Relaxed structures: amorphous SiO2/HfO2 with an oxide layer of 50% Nb and 50% Pa

Each slab has the added oxide between SiO2 below and HfO2 above. Learned potentials melted, quenched and relaxed it. DFT then relaxed only its middle, for up to 12 steps.

A slab (Hf24Nb4O116Pa4Si24), relaxed in r2SCAN:
172
Lattice="10.5 0 0 0 10.5 0 0 0 30" pbc="T T F"
O 9.397 2.346 5.394
O 0.727 4.237 5.428
O 8.346 4.826 5.401
Si 9.644 3.925 5.796
O 1.41 1.772 5.864
O 10.32 10.194 5.885
O 6.551 6.678 6.008
O 3.377 3.662 6.072
Si 10.37 1.303 6.18
Si 1.814 3.294 6.274
O 2.364 9.515 6.389
Si 7.235 5.285 6.518
O 4.699 8.564 6.613
O 6.019 4.172 6.663
Si 0.819 9.331 6.84
O 4.219 6.012 6.933
Si 5.361 7.169 7
Si 4.443 4.417 7.055
O 0.429 7.787 7.168
O 9.6 4.135 7.383
Si 3.451 9.07 7.517
O 9.992 1.498 7.762
O 1.483 3.366 7.872
O 7.773 5.666 8.027
O 0.869 9.965 8.34
O 2.749 7.837 8.355
Si 0.24 4.218 8.502
Si 1.226 7.245 8.517
O 5.928 7.349 8.528
O 4.053 10.207 8.52
O 4.112 3.984 8.58
O 0.948 5.666 8.613
Si 10.428 0.563 9.015
Si 7.119 6.477 9.252
O 9.108 1.34 9.842
O 0.437 7.921 9.755
Si 4.494 0.287 9.945
O 10.408 3.636 9.949
O 8.472 7.011 9.914
O 6.145 0.273 9.955
O 3.764 1.762 10.1
Si 4.212 3.342 10.052
O 6.477 5.564 10.398
O 8.659 9.431 10.405
O 0.723 0.355 10.544
O 5.736 3.155 10.529
Si 9.53 8.025 10.526
Si 9.417 2.63 10.772
Si 7.171 9.948 10.944
O 3.477 4.523 10.968
O 3.98 9.677 11.021
O 8.196 3.581 11.162
Si 6.735 4.201 11.214
O 6.369 8.543 11.271
O 4.252 7.099 11.867
Si 4.861 8.626 11.919
O 10.016 7.658 12.011
Si 0.369 0.625 12.135
O 10.104 2.066 12.135
Si 3.412 5.707 12.097
O 7.266 0.335 12.295
O 6.32 4.467 12.744
O 1.983 6.196 12.701
O 9.973 9.984 12.944
O 1.697 0.778 13.11
O 4.83 2.301 13.332
O 5.029 9.438 13.326
Si 9.936 8.416 13.429
O 3.898 4.924 13.467
Si 5.144 3.849 13.658
Pa 6.135 0.658 14.082
O 8.74 7.444 14.06
O 0.59 8.282 14.607
O 7.204 2.272 14.681
O 0.818 2.82 14.933
Pa 2.121 6.432 14.852
Nb 1.823 1.16 14.986
O 7.599 9.667 15.015
O 8.044 4.888 15.068
O 3.808 7.564 15.108
O 5.411 4.107 15.235
Si 8.854 6.288 15.191
O 10.422 5.744 15.319
O 3.22 2.099 15.772
O 0.351 0.503 15.919
O 2.56 9.885 15.953
O 5.377 9.918 16.032
O 2.399 4.72 16.161
Nb 7.202 3.521 16.317
Pa 10.493 3.806 16.542
O 8.52 7.11 16.54
O 8.858 2.307 16.583
Nb 7.307 8.879 16.615
Nb 4.038 8.815 16.659
Hf 0.629 9.128 16.715
O 5.796 2.146 16.829
Hf 4.136 3.63 16.818
O 1.961 7.47 16.811
O 5.776 7.622 16.91
O 9.133 9.489 17.093
O 8.634 4.58 17.528
O 6.067 4.662 17.467
O 7.041 10.069 18.188
O 0.312 2.561 18.323
O 0.483 5.175 18.333
O 4.131 10.127 18.279
Pa 9.237 0.934 18.367
O 3.755 5.131 18.423
O 0.606 10.288 18.43
O 3.947 2.523 18.524
O 3.832 7.674 18.5
O 0.286 7.734 18.555
Hf 5.501 1.14 18.734
Hf 5.528 6.354 18.671
O 7.402 2.145 18.765
Hf 2.1 6.41 18.801
Hf 9.199 6.383 18.759
O 7.396 7.34 18.773
Hf 0.461 3.635 20.099
Hf 3.779 3.709 20.136
O 5.826 4.872 20.081
O 9.041 4.871 20.117
Hf 7.306 8.894 20.134
Hf 3.87 9.111 20.115
O 9.057 10.09 20.058
Hf 7.427 3.605 20.16
Hf 0.491 9.081 20.155
O 2.085 4.954 20.265
O 5.678 10.172 20.325
O 5.552 2.337 20.528
O 9.266 2.324 20.516
O 2.099 7.557 20.473
O 5.556 7.582 20.489
O 2.196 10.05 20.465
O 2.121 2.492 20.585
O 9.168 7.57 20.558
O 0.381 3.47 22.203
O 3.887 3.466 22.201
O 7.387 3.468 22.202
O 0.379 8.721 22.215
O 3.886 8.718 22.213
O 7.387 8.72 22.214
O 0.388 0.942 22.401
O 3.888 0.939 22.398
O 7.389 0.94 22.401
O 0.389 6.195 22.409
O 3.889 6.193 22.405
O 7.39 6.193 22.406
Hf 2.138 2.055 22.684
Hf 5.64 2.054 22.684
Hf 9.138 2.058 22.687
Hf 2.138 7.307 22.698
Hf 5.64 7.306 22.698
Hf 9.138 7.311 22.701
Hf 0.389 4.719 23.79
Hf 3.889 4.717 23.787
Hf 7.39 4.717 23.789
Hf 0.387 9.974 23.797
Hf 3.888 9.973 23.793
Hf 7.388 9.972 23.796
O 2.139 0.62 24.215
O 5.637 0.62 24.216
O 9.138 0.622 24.218
O 2.137 3.425 24.155
O 5.638 3.424 24.156
O 9.137 3.425 24.162
O 2.142 5.865 24.221
O 5.639 5.864 24.22
O 9.14 5.866 24.222
O 2.135 8.678 24.168
O 5.637 8.677 24.17
O 9.136 8.678 24.176

A slab (Hf24Nb4O116Pa4Si24), relaxed in r2SCAN:
172
Lattice="10.5 0 0 0 10.5 0 0 0 30" pbc="T T F"
O 9.19 0.723 5.286
O 6.332 1.3 5.266
O 3.861 0.31 5.429
O 1.359 10.039 5.512
O 3.289 8.157 5.692
O 3.444 5.372 5.845
Si 7.74 1.018 6.04
Si 4.929 1.329 6.119
Si 2.856 9.693 6.075
Si 10.483 0.13 6.157
O 4.402 2.863 6.199
Si 3.821 6.833 6.472
O 5.456 6.79 6.489
O 1.947 3.514 6.844
Si 3.469 4.04 6.795
O 7.414 4.981 6.758
O 7.447 10.14 6.822
O 8.003 7.577 6.855
O 0.426 1.409 7.027
O 7.867 2.301 7.026
O 9.841 3.925 6.993
O 9.927 9.384 7.031
Si 6.879 6.454 7.183
Si 0.567 2.962 7.419
Si 8.284 3.799 7.454
Si 8.409 9.022 7.46
O 5.157 0.792 7.653
O 3.045 9.826 7.705
O 3.082 6.84 7.95
O 3.98 4.497 8.3
O 5.314 8.679 8.473
Si 4.472 10.071 8.478
O 6.716 6.516 8.803
O 0.556 2.949 9.037
O 8.104 3.951 9.046
Si 3.451 5.817 9.142
O 8.279 9.181 9.052
Si 5.785 7.573 9.578
O 1.974 0.934 9.816
O 2.196 5.352 10.037
O 4.501 6.687 10.083
O 4.131 10.144 10.06
Si 0.92 2.044 10.284
Si 7.97 9.286 10.614
Si 7.926 4.181 10.679
O 6.657 8.279 10.762
Si 2.786 0.048 10.887
O 10.158 1.285 10.921
O 7.634 0.327 10.971
O 6.423 4.65 11.138
O 1.696 2.98 11.324
O 9.094 5.176 11.268
O 0.347 7.128 11.275
O 1.738 9.342 11.285
Si 2.205 4.497 11.43
O 8.136 2.804 11.484
O 9.345 9.077 11.465
Si 8.725 1.335 11.673
O 3.762 4.474 11.815
Si 0.383 8.633 11.844
O 3.357 0.789 12.176
Si 10.243 5.907 12.16
Si 5.296 4.727 12.344
O 1.115 5.085 12.474
O 5.33 6.25 12.921
O 8.964 0.874 13.218
O 6.701 9.032 13.192
O 6.363 1.112 13.46
O 5.411 3.6 13.476
O 0.528 8.636 13.471
O 9.673 6.452 13.592
Pa 4.764 8.146 13.553
Pa 4.441 1.669 13.86
Nb 7.608 10.344 14.141
O 4.247 9.89 14.358
Si 10.075 7.77 14.492
O 2.641 1.974 14.826
O 8.775 8.703 14.818
O 3.355 7.367 15.08
O 5.808 7.788 15.372
O 7.048 0.019 15.887
O 0.289 7.45 15.907
O 4.754 1.561 16.135
O 0.815 0.989 16.373
Nb 2.825 1.427 16.669
O 8.497 6.463 16.68
O 8.484 1.877 16.785
Pa 7.522 8.029 16.778
Pa 4.075 7.789 16.917
O 5.913 3.585 17.342
O 1.397 5.549 17.442
Si 0.749 7.012 17.411
Nb 9.894 0.97 17.476
Hf 6.442 1.623 17.466
O 5.774 6.442 17.499
O 5.663 9.138 17.549
O 9.197 9.651 17.513
O 3.006 10.271 17.532
O 1.991 8.041 17.719
O 2.399 2.754 17.823
Nb 5.576 4.875 18.619
O 3.732 5.958 18.657
O 10.395 7.415 18.835
O 5.036 1.081 18.856
O 10.274 2.292 18.918
Hf 2.254 4.476 18.999
O 7.483 0.123 19.147
O 7.484 2.642 19.125
O 7.451 5.28 19.128
O 7.437 8.098 19.25
O 0.395 10.374 19.196
Hf 2.183 9.432 19.328
O 4.165 3.67 19.431
O 4.014 8.476 19.353
Hf 8.989 3.997 19.588
O 0.318 4.778 19.572
Hf 9.121 9.348 19.619
Hf 5.779 9.532 19.618
O 2.518 0.519 20.46
Hf 4.142 1.943 20.58
O 5.527 5.703 20.577
Hf 0.539 1.496 20.681
Hf 0.316 6.499 20.742
Hf 7.352 6.669 20.73
Hf 3.878 6.875 20.673
Hf 7.379 1.493 20.784
O 2.255 5.687 20.761
O 9.216 0.335 20.989
O 2.081 2.903 20.992
O 1.974 8.193 20.979
O 5.664 0.347 21.118
O 9.02 5.525 21.052
O 9.185 2.852 21.201
O 9.249 8.04 21.16
O 5.732 8.133 21.194
O 5.819 2.884 21.253
O 0.437 1.744 22.815
O 3.934 1.745 22.817
O 7.436 1.744 22.816
O 0.438 6.995 22.819
O 3.935 6.994 22.82
O 7.433 6.996 22.82
O 0.435 4.266 23.008
O 3.935 4.266 23.013
O 7.436 4.266 23.011
O 0.435 9.515 23.011
O 3.938 9.518 23.009
O 7.434 9.516 23.014
Hf 2.184 3.148 23.301
Hf 5.685 3.149 23.301
Hf 9.185 3.148 23.3
Hf 2.186 8.399 23.303
Hf 5.684 8.397 23.306
Hf 9.185 8.398 23.305
Hf 0.436 0.483 24.397
Hf 3.937 0.483 24.398
Hf 7.436 0.481 24.399
Hf 0.436 5.731 24.398
Hf 3.935 5.732 24.401
Hf 7.435 5.732 24.399
O 2.184 1.772 24.773
O 5.686 1.766 24.768
O 9.185 1.768 24.769
O 2.183 4.581 24.827
O 5.686 4.577 24.83
O 9.186 4.579 24.828
O 2.185 7.022 24.776
O 5.682 7.017 24.776
O 9.185 7.019 24.773
O 2.187 9.832 24.826
O 5.684 9.826 24.835
O 9.186 9.828 24.831

A slab (Hf24Nb4O116Pa4Si24), relaxed in r2SCAN:
172
Lattice="10.5 0 0 0 10.5 0 0 0 30" pbc="T T F"
O 3.067 4.83 5.436
O 4.667 7.1 5.504
O 5.625 4.54 5.556
O 2.52 8.545 5.631
O 5.421 1.825 5.816
O 1.335 2.779 5.845
Si 4.436 5.567 5.95
O 4.965 9.688 5.948
O 0.708 10.421 5.888
O 0.04 7.7 5.965
O 9.241 5.176 6.076
Si 4.02 8.399 6.24
O 3.071 0.876 6.337
O 7.597 3.036 6.315
Si 1.106 8.886 6.348
Si 5.995 3.208 6.42
Si 1.522 1.25 6.451
Si 2.011 4.146 6.478
Si 4.64 0.647 6.582
Si 10.241 6.297 6.743
O 1.077 5.396 6.931
Si 8.636 4.002 7.045
O 4.352 5.691 7.57
O 9.753 3.099 7.786
O 2.792 3.655 7.831
O 5.402 3.393 7.945
O 3.855 8.33 7.87
O 1.115 1.322 7.996
O 1.316 8.785 7.975
O 5.012 0.699 8.166
O 7.817 4.798 8.202
O 9.558 6.74 8.163
Si 4.153 4.334 8.429
Si 10.461 2.067 8.804
Si 2.661 8.774 8.892
Si 8.626 5.834 9.131
O 9.398 0.971 9.321
Si 4.211 0.788 9.588
O 3.052 10.158 9.599
O 3.438 2.212 9.815
O 7.667 6.961 9.78
O 4.265 4.843 9.94
O 0.736 2.602 10.103
O 2.273 7.713 10.077
O 9.339 4.991 10.334
Si 2.204 2.615 10.804
O 5.176 0.6 10.86
Si 9.002 0.974 10.889
O 7.705 0.083 11.04
O 8.671 2.533 11.221
Si 6.987 7.322 11.196
O 6.069 8.653 11.204
O 2.154 4.175 11.272
Si 4.542 5.421 11.424
O 5.98 6.117 11.482
Si 8.963 4.063 11.594
Si 6.271 10.2 11.643
Si 2.151 7.334 11.656
O 10.145 0.415 11.884
O 3.537 6.558 11.983
O 2.372 1.73 12.125
O 1.038 6.246 12.205
O 8.194 7.447 12.283
O 4.694 4.177 12.455
O 7.729 4.516 12.501
O 1.749 8.641 12.514
Si 1.316 4.694 12.563
O 10.252 4.039 12.669
O 6.273 10.443 13.238
Nb 6.243 3.768 13.572
Pa 0.671 10.138 13.573
O 7.632 2.319 13.895
O 2.063 4.11 13.866
Si 8.262 7.803 13.866
Hf 2.925 2.244 14.011
O 2.733 0.169 14.102
O 9.14 9.162 14.079
O 0.639 1.775 14.156
O 4.999 2.256 14.232
O 6.691 7.741 14.323
Hf 9.514 2.779 14.484
O 8.975 6.658 14.796
O 6.391 4.804 14.928
O 4.496 8.909 14.935
Pa 6.513 0.757 15.234
O 4.246 6.384 15.191
Si 5.364 7.613 15.231
O 1.151 5.986 15.671
O 8.97 1.352 15.788
O 0.822 10.116 15.816
O 9.442 3.989 16.045
Hf 3.198 10.045 15.998
O 2.923 1.778 16.052
Nb 2.819 6.162 16.406
O 2.431 8.137 16.474
O 5.123 0.135 16.596
O 6.609 2.415 16.572
Pa 9.691 6.193 16.694
O 5.925 7.549 16.787
O 7.727 9.709 16.814
Hf 9.753 10.408 17.038
O 3.058 4.367 17.08
O 10.132 8.248 17.346
Hf 8.142 3.096 17.465
O 0.864 1.756 17.76
Nb 2.646 2.631 17.768
O 8.076 5.101 17.98
Nb 6.682 8.661 18.12
O 2.802 10.128 18.078
O 0.407 5.619 18.233
O 3.104 6.746 18.313
O 8.795 1.445 18.398
Hf 1.658 8.521 18.383
O 3.946 1.834 18.742
O 0.144 10.067 18.947
O 7.786 7.429 19.017
O 5.174 8.842 19.224
O 7.106 3.246 19.428
O 7.721 9.883 19.425
O 1.761 3.346 19.491
Hf 0.425 1.685 19.73
Hf 3.833 0.043 19.881
Hf 7.49 5.211 19.934
O 0.37 7.725 19.884
O 9.764 3.327 20.048
Hf 7.525 1.399 20.102
Hf 0.573 4.878 20.111
Hf 3.874 6.996 20.116
O 2.812 8.669 20.14
Pa 9.335 8.79 20.274
O 5.735 6.072 20.515
O 2.136 0.841 20.638
O 5.695 0.786 20.621
O 2.302 5.916 20.707
O 9.207 5.929 20.682
O 9.32 0.692 20.78
O 0.49 4.599 22.308
O 3.987 4.597 22.309
O 7.487 4.598 22.307
O 0.489 9.849 22.306
O 3.987 9.847 22.307
O 7.489 9.848 22.304
O 0.49 1.876 22.5
O 3.989 1.875 22.501
O 7.488 1.875 22.5
O 0.49 7.125 22.501
O 3.989 7.124 22.504
O 7.49 7.125 22.5
Hf 2.239 0.762 22.791
Hf 5.738 0.762 22.79
Hf 9.239 0.763 22.789
Hf 2.238 6.011 22.793
Hf 5.739 6.011 22.792
Hf 9.24 6.012 22.791
Hf 0.49 3.347 23.89
Hf 3.989 3.347 23.892
Hf 7.489 3.347 23.891
Hf 0.489 8.599 23.891
Hf 3.99 8.597 23.891
Hf 7.49 8.598 23.888
O 2.24 2.2 24.315
O 5.739 2.202 24.315
O 9.238 2.2 24.314
O 2.236 4.642 24.267
O 5.739 4.643 24.266
O 9.239 4.641 24.264
O 2.239 7.451 24.316
O 5.741 7.453 24.314
O 9.239 7.451 24.316
O 2.237 9.892 24.264
O 5.74 9.893 24.264
O 9.237 9.892 24.261

A slab (Hf24Nb4O116Pa4Si24), relaxed in r2SCAN:
172
Lattice="10.5 0 0 0 10.5 0 0 0 30" pbc="T T F"
O 4.816 9.271 5.356
O 5.303 1.534 5.482
O 2.946 6.941 5.579
O 7.318 10.379 5.567
O 1.127 8.597 5.67
O 5.71 4.229 5.783
Si 5.718 0.02 5.93
O 1.994 0.681 5.999
O 0.053 6.23 6.146
O 5.503 6.865 6.064
Si 4.252 7.87 6.072
O 3.381 3.003 6.33
O 7.854 5.862 6.282
Si 1.434 7.113 6.265
O 9.991 10.393 6.273
O 0.699 2.908 6.439
Si 5.011 2.874 6.364
Si 1.025 9.971 6.498
Si 8.499 0.38 6.579
O 8.59 2.023 6.557
Si 6.28 5.552 6.57
Si 2.096 2.129 6.755
Si 9.253 5.872 7.114
Si 9.8 2.844 7.287
O 3.852 8.416 7.539
O 5.594 0.103 7.553
O 9.397 4.352 7.653
O 5.571 2.79 7.909
O 1.685 7.072 7.884
O 1.512 9.627 8.028
O 8.112 10.235 8.022
O 6.005 5.307 8.171
O 2.183 1.842 8.36
O 9.069 6.907 8.378
Si 2.499 8.381 8.42
O 10.091 1.973 8.623
Si 6.66 10.375 8.735
Si 5.738 3.947 9.047
Si 0.951 1.629 9.427
O 6.273 8.938 9.383
O 6.742 0.986 9.932
O 4.431 3.667 10.003
Si 9.399 7.088 9.977
O 2.826 8.265 9.967
O 0.867 0.192 10.192
O 6.822 4.231 10.268
O 0.459 7.198 10.377
O 8.548 8.361 10.539
O 1.04 2.706 10.621
O 8.836 5.779 10.744
Si 6.928 8.47 10.786
O 6.482 6.926 11.129
Si 1.85 7.628 11.1
Si 7.309 5.494 11.189
Si 6.566 0.886 11.569
Si 4.429 3.302 11.603
O 2.668 6.455 11.808
O 6.498 9.714 11.799
Si 0.795 10.248 11.757
O 5.366 1.977 11.874
Si 1.502 2.447 12.142
O 1.521 8.846 12.105
O 3.013 2.899 12.223
O 9.791 10.216 12.278
O 4.566 4.721 12.425
O 1.572 0.895 12.579
O 7.723 1.335 12.61
O 7.341 5.042 12.754
O 0.482 3.25 13.087
Si 3.397 5.699 13.06
Nb 8.816 0.252 13.838
O 2.075 5.129 13.88
O 4.11 6.646 14.136
Si 0.722 4.346 14.256
O 9.903 5.317 14.283
O 8.436 9.007 14.278
Nb 8.035 5.195 14.496
O 10.222 0.868 14.889
O 5.485 9.169 14.917
O 4.12 4.365 15.306
O 7.49 0.6 15.383
O 7.526 6.656 15.399
O 2.614 1.611 15.461
O 7.547 3.737 15.496
O 0.738 3.604 15.685
Pa 3.846 10.047 15.948
O 5.066 1.51 15.962
Nb 3.796 6.297 16.082
O 3.173 8.129 16.104
Pa 7.218 8.868 16.076
Nb 3.8 2.937 16.351
Pa 0.71 1.714 16.695
Pa 7.104 2.068 16.915
O 9.142 2.031 17.096
O 2.409 5.582 17.073
O 8.822 9.518 17.145
O 5.253 6.219 17.181
O 2.097 10.353 17.197
O 5.576 9.826 17.286
O 5.26 3.388 17.59
O 2.478 2.966 17.735
O 0.174 3.461 18.84
O 7.503 3.481 18.787
O 0.346 0.803 18.883
O 7.176 0.864 18.86
Hf 1.888 4.758 18.937
O 7.476 6.004 18.95
Hf 5.737 4.88 18.963
O 0.208 5.982 18.952
O 3.782 8.627 18.974
O 0.354 8.784 19.009
O 7.249 8.773 19.041
O 3.865 0.718 19.066
Hf 9.086 9.813 19.187
O 3.81 5.492 19.274
Hf 2.092 9.866 19.278
Hf 9.099 4.706 19.394
Hf 5.482 9.833 19.371
O 5.464 3.208 20.315
Hf 0.329 2.102 20.444
O 2.178 3.197 20.391
Hf 3.82 2.043 20.537
Hf 7.303 2.108 20.475
Hf 3.779 7.183 20.492
Hf 0.343 7.338 20.5
Hf 7.301 7.335 20.52
O 9.068 8.436 20.714
O 9.028 0.693 20.816
O 9.058 3.229 20.803
O 2.097 8.412 20.78
O 5.498 8.389 20.811
O 2.007 0.675 20.929
O 1.953 5.899 20.878
O 5.693 5.895 20.88
O 5.635 0.693 20.976
O 9.072 5.924 20.994
O 0.316 1.806 22.601
O 3.815 1.81 22.595
O 7.311 1.807 22.596
O 0.312 7.056 22.605
O 3.817 7.06 22.602
O 7.313 7.056 22.605
O 0.316 4.529 22.796
O 3.81 4.533 22.797
O 7.311 4.532 22.796
O 0.312 9.78 22.792
O 3.811 9.785 22.8
O 7.314 9.779 22.795
Hf 2.062 0.396 23.081
Hf 5.564 0.394 23.083
Hf 9.062 0.395 23.082
Hf 2.063 5.645 23.089
Hf 5.562 5.647 23.09
Hf 9.065 5.646 23.087
Hf 0.313 3.06 24.183
Hf 3.812 3.057 24.182
Hf 7.311 3.059 24.18
Hf 0.313 8.312 24.184
Hf 3.812 8.31 24.186
Hf 7.314 8.308 24.187
O 2.07 1.764 24.555
O 5.564 1.764 24.554
O 9.056 1.767 24.552
O 2.061 4.204 24.615
O 5.559 4.204 24.61
O 9.064 4.206 24.607
O 2.069 7.017 24.558
O 5.563 7.013 24.564
O 9.065 7.016 24.56
O 2.058 9.457 24.609
O 5.564 9.454 24.608
O 9.064 9.458 24.608

A slab (Hf24Nb4O116Pa4Si24), relaxed in r2SCAN:
172
Lattice="10.5 0 0 0 10.5 0 0 0 30" pbc="T T F"
O 3.835 1.949 5.394
O 5.42 7.312 5.392
O 4.566 9.791 5.476
O 4.214 4.76 5.641
O 7.179 9.641 5.554
O 2.009 0.063 5.827
O 2.869 7.014 5.931
O 0.617 8.298 5.884
O 9.753 10.49 5.885
Si 3.579 0.453 6.037
O 0.619 5.64 6.02
Si 5.799 8.831 5.958
Si 4.319 6.324 6.136
O 7.817 1.751 6.243
Si 3.627 3.347 6.239
Si 8.202 0.136 6.366
O 2.006 3.444 6.417
Si 0.658 9.84 6.382
O 9.778 3.491 6.527
Si 1.352 7.005 6.48
Si 0.667 4.243 6.85
Si 8.435 2.931 7.228
O 3.978 0.544 7.615
O 4.425 3.103 7.635
O 5.976 8.555 7.551
O 4.625 6.351 7.739
O 7.401 4.099 7.75
O 0.725 9.852 7.991
O 8.092 10.269 7.96
O 1.272 7.04 8.113
O 0.771 4.534 8.448
Si 4.677 1.736 8.473
O 8.822 2.155 8.594
Si 5.634 7.336 8.565
O 6.238 1.427 8.797
Si 7.788 0.97 9.009
O 6.863 6.361 9.014
Si 7.074 4.775 9.241
Si 1.054 5.917 9.264
Si 1.051 9.873 9.562
O 4.839 7.916 9.825
O 2.382 8.986 9.841
O 4.003 1.674 9.931
O 5.669 4.358 10.016
O 1.241 0.871 10.213
O 2.335 5.625 10.203
O 10.42 6.493 10.273
O 10.284 9.15 10.25
O 7.731 0.138 10.415
O 8.168 4.553 10.418
Si 3.657 8.531 10.718
Si 10.014 7.827 11.116
O 8.115 2.35 11.34
Si 4.263 0.969 11.358
O 4.232 9.854 11.429
O 8.445 7.769 11.5
Si 5.558 4.867 11.574
Si 7.332 1.003 11.708
Si 2.777 5.875 11.742
Si 1.434 1.37 11.767
O 6.259 6.324 11.81
O 3.22 7.439 11.842
O 5.732 1.317 11.945
Si 8.052 3.869 11.991
O 4.035 4.904 12.048
O 3.007 1.513 12.223
O 0.731 2.767 12.189
O 6.471 3.907 12.512
Si 7.681 6.735 12.469
O 0.359 7.955 12.508
O 0.86 0.102 12.601
O 8.659 5.398 12.663
O 1.642 5.443 12.819
O 7.778 0.435 13.155
O 8.774 3.192 13.499
Pa 0.235 4.174 13.743
O 7.342 7.449 13.89
Nb 0.7 9.263 13.903
O 2.368 9.041 14.623
Pa 7.407 1.783 14.79
O 9.621 8.457 14.855
O 0.125 0.238 15.04
O 0.997 2.973 15.232
Nb 7.856 8.48 15.414
O 10.483 5.624 15.463
O 6.362 3.355 15.601
O 5.66 8.647 15.779
O 7.728 10.289 15.777
O 5.104 1.053 16.002
O 8.879 2.22 16.116
Pa 3.993 9.614 16.168
Pa 0.292 1.444 16.642
O 2.411 0.435 16.927
Hf 5.021 2.835 16.948
O 8.298 7.429 16.987
O 3.136 7.622 17.007
O 3.529 4.119 17.075
Nb 9.943 5.842 17.19
O 8.502 4.706 17.314
O 9.828 0.111 17.95
O 0.618 7.085 18.234
O 0.536 4.584 18.25
O 6.313 2.794 18.539
O 4.04 9.579 18.481
O 3.884 2.147 18.67
O 1.278 2.152 18.725
Nb 2.506 7.671 18.677
O 6.658 9.385 18.7
Hf 2.547 3.894 18.755
O 6.306 5.819 18.862
Hf 7.559 7.505 18.938
O 8.815 2.309 18.995
O 1.555 9.34 18.962
Hf 2.68 0.557 19.112
Hf 8.189 0.311 19.152
Hf 7.903 4.155 19.192
O 2.557 5.852 19.353
O 8.988 6.144 19.377
O 8.9 8.83 19.698
O 4.044 7.672 20.114
O 4.094 4.068 20.236
Hf 0.35 5.689 20.197
Hf 5.274 9.404 20.221
Hf 5.261 2.354 20.292
Hf 10.407 2.365 20.35
Hf 5.024 5.859 20.378
Hf 0.143 9.398 20.391
O 4.113 0.562 20.597
O 6.65 0.663 20.647
O 9.414 4.116 20.602
O 9.405 0.573 20.717
O 1.4 0.618 20.781
O 1.405 3.953 20.75
O 6.578 4.047 20.82
O 1.081 7.562 20.816
O 6.513 7.611 20.768
O 0.189 2.322 22.435
O 5.435 2.338 22.433
O 0.193 5.825 22.436
O 5.438 5.828 22.434
O 0.186 9.331 22.429
O 5.437 9.325 22.426
O 2.714 2.332 22.633
O 7.963 2.331 22.628
O 2.716 5.829 22.629
O 7.968 5.826 22.623
O 2.713 9.33 22.621
O 7.96 9.327 22.633
Hf 1.598 0.579 22.915
Hf 6.851 0.58 22.915
Hf 1.601 4.08 22.921
Hf 6.847 4.08 22.918
Hf 1.601 7.58 22.913
Hf 6.85 7.575 22.915
Hf 4.184 2.331 24.019
Hf 9.435 2.327 24.017
Hf 4.186 5.83 24.019
Hf 9.434 5.826 24.016
Hf 4.184 9.329 24.009
Hf 9.437 9.326 24.014
O 0.228 0.575 24.389
O 3.037 0.578 24.441
O 5.477 0.581 24.382
O 8.288 0.58 24.442
O 0.227 4.075 24.391
O 3.037 4.083 24.45
O 5.478 4.083 24.393
O 8.286 4.08 24.445
O 0.228 7.582 24.383
O 3.037 7.583 24.44
O 5.478 7.58 24.386
O 8.288 7.573 24.442
